Relaxed surfaces of ZrTi2N (Cmmm)

Miller indices refer to the conventional cell with roughly a = 4.6 Å, b = 8.5 Å, c = 3.1 Å. A slab's termination, or an adsorbate's site, needn't be the most stable one. Unless it was free, the lattice is the bulk crystal's, which may come from another functional.

A (100) slab (4 N, 8 Ti and 4 Zr atoms), relaxed in RPBE:
16
Lattice="3.089 0 0 0 8.5745 0 0 0 22.0516" pbc="T T F"
N 0 4.287 7.389
Ti 1.544 2.928 7.548
Ti 1.544 5.646 7.548
Zr 0 0 7.613
Zr 0 4.287 9.844
N 0 0 9.865
Ti 1.544 1.38 9.851
Ti 1.544 7.195 9.851
Zr 0 0 12.207
Ti 1.544 2.907 12.201
N 0 4.287 12.186
Ti 1.544 5.667 12.201
Zr 0 4.287 14.438
Ti 1.544 1.359 14.503
Ti 1.544 7.215 14.503
N 0 0 14.662

A (100) slab with F added as an adsorbate (1 F, 8 N, 16 Ti and 8 Zr atoms), relaxed in RPBE with the first 16 atoms held:
33
Lattice="6.178 0 0 0 8.5745 0 0 0 22.0516" pbc="T T F"
N 0 4.287 6.139
N 3.089 4.287 6.139
Ti 1.544 2.928 6.298
Ti 4.633 2.928 6.298
Ti 1.544 5.646 6.298
Ti 4.633 5.646 6.298
Zr 0 0 6.363
Zr 3.089 0 6.363
N 0 0 8.615
N 3.089 0 8.615
Ti 1.544 1.38 8.601
Ti 4.633 1.38 8.601
Zr 0 4.287 8.594
Zr 3.089 4.287 8.594
Ti 1.544 7.195 8.601
Ti 4.633 7.195 8.601
N 0 4.284 10.932
N 3.089 4.286 10.929
Ti 1.539 5.67 10.935
Ti 4.639 5.67 10.935
Zr 0 0.03 10.973
Zr 3.089 0.024 10.958
Ti 1.549 2.893 10.968
Ti 4.629 2.893 10.968
Zr 0 4.227 13.175
Zr 3.089 4.381 13.162
Ti 1.556 7.194 13.238
Ti 4.622 7.194 13.238
Ti 1.536 1.348 13.34
Ti 4.642 1.348 13.34
N 3.089 0.003 13.402
N 0 8.493 13.4
F 0 2.459 14.512

A (100) slab with F added as an adsorbate (1 F, 8 N, 16 Ti and 8 Zr atoms), relaxed in RPBE with the first 16 atoms held:
33
Lattice="6.178 0 0 0 8.5745 0 0 0 22.0516" pbc="T T F"
N 0 4.287 6.139
N 3.089 4.287 6.139
Ti 1.544 2.928 6.298
Ti 4.633 2.928 6.298
Ti 1.544 5.646 6.298
Ti 4.633 5.646 6.298
Zr 0 0 6.363
Zr 3.089 0 6.363
N 0 0 8.615
N 3.089 0 8.615
Ti 1.544 1.38 8.601
Ti 4.633 1.38 8.601
Zr 0 4.287 8.594
Zr 3.089 4.287 8.594
Ti 1.544 7.195 8.601
Ti 4.633 7.195 8.601
Zr 3.095 0.001 10.947
Zr 6.171 0.001 10.947
Ti 1.544 2.919 10.943
N 3.09 4.287 10.95
N 6.177 4.287 10.95
Ti 4.633 2.886 10.968
Ti 1.544 5.68 10.958
Ti 4.633 5.666 10.954
Ti 1.544 1.347 13.18
Zr 3.106 4.285 13.196
Zr 6.161 4.285 13.196
Ti 4.633 7.234 13.22
Ti 1.544 7.215 13.251
N 3.1 0.02 13.407
N 6.166 0.02 13.407
Ti 4.633 1.403 13.361
F 4.633 3.214 14.581

A (100) slab with F added as an adsorbate (1 F, 8 N, 16 Ti and 8 Zr atoms), relaxed in RPBE with the first 16 atoms held:
33
Lattice="6.178 0 0 0 8.5745 0 0 0 22.0516" pbc="T T F"
N 0 4.287 6.139
N 3.089 4.287 6.139
Ti 1.544 2.928 6.298
Ti 4.633 2.928 6.298
Ti 1.544 5.646 6.298
Ti 4.633 5.646 6.298
Zr 0 0 6.363
Zr 3.089 0 6.363
N 0 0 8.615
N 3.089 0 8.615
Ti 1.544 1.38 8.601
Ti 4.633 1.38 8.601
Zr 0 4.287 8.594
Zr 3.089 4.287 8.594
Ti 1.544 7.195 8.601
Ti 4.633 7.195 8.601
Zr 3.092 0 10.94
Zr 6.175 0 10.94
Ti 1.544 2.904 10.96
Ti 4.633 2.916 10.973
N 0.008 4.287 10.976
N 3.081 4.287 10.976
Ti 1.544 5.67 10.96
Ti 4.633 5.658 10.973
Ti 4.633 1.325 13.2
Ti 1.544 1.364 13.208
Zr 3.115 4.287 13.244
Zr 6.152 4.287 13.244
Ti 1.544 7.211 13.208
Ti 4.633 7.25 13.2
N 0.013 0 13.395
N 3.076 0 13.395
F 4.633 4.287 14.818
